Relaxed structures: Cu(111) on MgO(110) (rock salt structure)

The metal film is strained to fit the substrate, and the learned potential PET-MAD placed it. DFT then relaxed the substrate's upper half and the film's two nearest planes, with the rest of the film rigid.

The substrate's slab alone (36 Mg and 36 O atoms), relaxed in r2SCAN+rVV10:
72
Lattice="0 4.1952 0 -17.7988 0 0 0 0 26.9055" pbc="T T F"
O -14.835 2.1 5.5
O -11.869 2.1 5.5
O -8.902 2.1 5.5
O -5.936 2.1 5.5
O -2.969 2.1 5.5
O -0.003 2.1 5.5
Mg -14.835 0 5.569
Mg -11.868 0 5.569
Mg -8.902 0 5.569
Mg -5.935 0 5.569
Mg -2.969 0 5.569
Mg -0.003 0 5.569
O -16.317 0 6.916
O -13.351 0 6.916
O -10.384 0 6.916
O -7.418 0 6.916
O -4.452 0 6.916
O -1.485 0 6.916
Mg -16.317 2.097 6.87
Mg -13.35 2.097 6.87
Mg -10.384 2.097 6.87
Mg -7.417 2.097 6.87
Mg -4.451 2.097 6.87
Mg -1.484 2.097 6.87
Mg -14.832 0 8.44
Mg -11.866 0 8.44
Mg -8.899 0 8.44
Mg -5.933 0 8.44
Mg -2.966 0 8.44
Mg 0 0 8.44
O -14.832 2.098 8.44
O -11.866 2.098 8.44
O -8.899 2.098 8.44
O -5.933 2.098 8.44
O -2.966 2.098 8.44
O 0 2.098 8.44
O -16.317 0 9.888
O -13.35 0 9.888
O -10.384 0 9.888
O -7.417 0 9.888
O -4.451 0 9.888
O -1.484 0 9.888
Mg -16.317 2.098 9.87
Mg -13.35 2.098 9.87
Mg -10.384 2.098 9.87
Mg -7.417 2.098 9.87
Mg -4.451 2.098 9.87
Mg -1.484 2.098 9.87
O -14.834 2.098 11.402
O -11.868 2.098 11.402
O -8.901 2.098 11.402
O -5.935 2.098 11.402
O -2.968 2.098 11.402
O -0.002 2.098 11.402
Mg -14.834 0 11.456
Mg -11.868 0 11.456
Mg -8.901 0 11.456
Mg -5.935 0 11.456
Mg -2.968 0 11.456
Mg -0.002 0 11.456
Mg -16.317 2.098 12.739
Mg -13.351 2.098 12.739
Mg -10.385 2.098 12.739
Mg -7.418 2.098 12.739
Mg -4.452 2.098 12.739
Mg -1.485 2.098 12.739
O -16.317 0 12.82
O -13.351 0 12.82
O -10.385 0 12.82
O -7.418 0 12.82
O -4.452 0 12.82
O -1.485 0 12.82

The strained film alone (56 Cu atoms), relaxed in r2SCAN+rVV10:
56
Lattice="0 4.1952 0 -17.7988 0 0 0 0 26.9055" pbc="T T F"
Cu -15.727 1.801 15.118
Cu -13.184 1.801 15.118
Cu -10.641 1.801 15.118
Cu -8.099 1.801 15.118
Cu -5.556 1.801 15.118
Cu -3.013 1.801 15.118
Cu -0.471 1.801 15.118
Cu -16.998 3.899 15.118
Cu -14.455 3.899 15.118
Cu -11.913 3.899 15.118
Cu -9.37 3.899 15.118
Cu -6.827 3.899 15.118
Cu -4.285 3.899 15.118
Cu -1.742 3.899 15.118
Cu -17 1.146 17.184
Cu -14.457 1.146 17.184
Cu -11.914 1.146 17.184
Cu -9.371 1.146 17.184
Cu -6.829 1.146 17.184
Cu -4.286 1.146 17.184
Cu -1.743 1.146 17.184
Cu -15.728 3.244 17.184
Cu -13.185 3.244 17.184
Cu -10.643 3.244 17.184
Cu -8.1 3.244 17.184
Cu -5.557 3.244 17.184
Cu -3.015 3.244 17.184
Cu -0.472 3.244 17.184
Cu -15.728 0.484 19.257
Cu -13.186 0.484 19.257
Cu -10.643 0.484 19.257
Cu -8.1 0.484 19.257
Cu -5.558 0.484 19.257
Cu -3.015 0.484 19.257
Cu -0.472 0.484 19.257
Cu -17 2.582 19.257
Cu -14.457 2.582 19.257
Cu -11.914 2.582 19.257
Cu -9.372 2.582 19.257
Cu -6.829 2.582 19.257
Cu -4.286 2.582 19.257
Cu -1.744 2.582 19.257
Cu -15.728 1.882 21.313
Cu -13.186 1.882 21.313
Cu -10.643 1.882 21.313
Cu -8.1 1.882 21.313
Cu -5.558 1.882 21.313
Cu -3.015 1.882 21.313
Cu -0.472 1.882 21.313
Cu -17 3.98 21.313
Cu -14.457 3.98 21.313
Cu -11.914 3.98 21.313
Cu -9.372 3.98 21.313
Cu -6.829 3.98 21.313
Cu -4.286 3.98 21.313
Cu -1.744 3.98 21.313
